Relaxed surfaces of TlNdTe2 (R-3m)

Miller indices refer to the conventional cell with roughly a = 4.5 Å, c = 24.2 Å. A slab's termination, or an adsorbate's site, needn't be the most stable one. Unless it was free, the lattice is the bulk crystal's, which may come from another functional.

A (0001) slab (4 Nd, 8 Te and 4 Tl atoms), relaxed in r2SCAN+rVV10:
16
Lattice="4.5293 0 0 0 7.8449 0 0 0 31.6709" pbc="T T F"
Tl 0 0.067 8.137
Te 0 2.638 9.994
Te 2.265 6.523 9.976
Nd 2.265 1.323 11.765
Nd 0 5.212 11.817
Te 2.265 3.93 13.611
Te 0 7.835 13.588
Tl 2.265 6.561 15.808
Tl 0 2.591 15.863
Te 2.265 1.317 18.083
Te 0 5.222 18.059
Nd 2.265 3.94 19.853
Nd 0 7.829 19.906
Te 0 2.629 21.695
Te 2.265 6.515 21.677
Tl 2.265 1.241 23.534

A (0001) slab (2 Nd, 4 Te and 2 Tl atoms), relaxed in r2SCAN+rVV10 with the first 3 atoms held:
8
Lattice="4.5293 0 0 -2.2646 3.9225 0 0 0 29.4383" pbc="T T F"
Tl 0 0 13.603
Te 0 2.615 15.835
Nd 2.265 1.307 17.641
Te 0 0 8.086
Nd 0 2.615 9.709
Te 2.265 1.307 11.686
Te 0 0 19.6
Tl 0 2.615 21.438

A (10-17) slab (12 Nd, 24 Te and 12 Tl atoms), relaxed in r2SCAN+rVV10:
48
Lattice="9.0586 0 0 -2.2646 12.2057 0 0 0 31.0909" pbc="T T F"
Tl 6.792 11.828 7.971
Te -0.004 9.641 8.569
Te 4.535 9.636 8.568
Nd 2.26 7.548 9.302
Nd 6.799 7.56 9.33
Te 0.009 5.407 9.51
Te 4.521 5.415 9.515
Tl 6.763 3.048 10.395
Tl 2.295 3.057 10.379
Te 0 0.514 11.14
Te 4.529 0.512 11.149
Nd 0.017 10.583 11.612
Nd 4.512 10.58 11.608
Te 2.264 8.378 12.212
Te 6.794 8.398 12.235
Tl -0.005 5.888 12.856
Tl 4.535 5.893 12.865
Te 2.259 3.43 13.744
Te 6.8 3.428 13.743
Nd 4.533 1.238 14.224
Nd -0.003 1.241 14.26
Te -0.002 11.281 14.708
Te 4.531 11.278 14.708
Tl 2.261 8.819 15.54
Tl 6.798 8.829 15.551
Te 0.002 6.367 16.382
Te 4.527 6.369 16.383
Nd 2.268 4.201 16.831
Nd 6.79 4.203 16.867
Te 0.006 2.012 17.347
Te 4.523 2.014 17.348
Tl 0.005 11.759 18.234
Tl 4.524 11.754 18.226
Te 2.264 9.249 18.856
Te 6.794 9.27 18.879
Nd -0.017 7.065 19.479
Nd 4.547 7.067 19.483
Te 6.794 4.93 19.942
Te 2.265 4.928 19.951
Tl -0.03 2.385 20.712
Tl 4.56 2.394 20.696
Te 2.255 0.034 21.581
Te 6.802 0.026 21.576
Nd 2.26 10.087 21.761
Nd 6.798 10.1 21.789
Te 0.004 8.007 22.522
Te 4.524 8.011 22.523
Tl 2.267 5.819 23.12

A (10-14) slab (5 Nd, 10 Te and 5 Tl atoms), relaxed in r2SCAN+rVV10:
20
Lattice="4.5293 0 0 0 9.6211 0 0 0 28.9216" pbc="T T F"
Te 0 5.816 7.752
Te 0 0.54 7.946
Tl 2.265 3.222 7.88
Nd 2.265 7.938 8.108
Nd 0 0.642 11.116
Tl 0 5.445 11.072
Te 2.265 7.997 11.138
Te 2.265 2.846 11.248
Te 0 0.466 14.287
Nd 2.265 2.678 14.461
Tl 2.265 7.489 14.461
Te 0 4.891 14.635
Te 2.265 2.51 17.673
Nd 0 4.715 17.806
Te 2.265 6.981 17.784
Tl 0 9.533 17.85
Nd 2.265 7.04 20.814
Tl 2.265 2.135 21.042
Te 0 4.817 20.975
Te 0 9.162 21.169
